Relaxed crystal structures

ZrTi2C3 (P-3m1), relaxed in r2SCAN:
{"group": "P-3m1", "cell": {"a": 3.162, "c": 7.71}, "sites": [["Zr", "1a", 0, 0, 0], ["Ti", "2d", "1/3", "2/3", 0.3407], ["C", "1b", 0, 0, 0.5], ["C", "2d", "1/3", "2/3", 0.8186]]}

Ti3AlC2 (P63/mmc), relaxed in PBEsol:
{"group": "P6_3/mmc", "cell": {"a": 3.05, "c": 18.503}, "sites": [["Ti", "2a", 0, 0, 0], ["Ti", "4f", "1/3", "2/3", 0.1269], ["Al", "2b", 0, 0, 0.25], ["C", "4f", "1/3", "2/3", 0.5692]]}
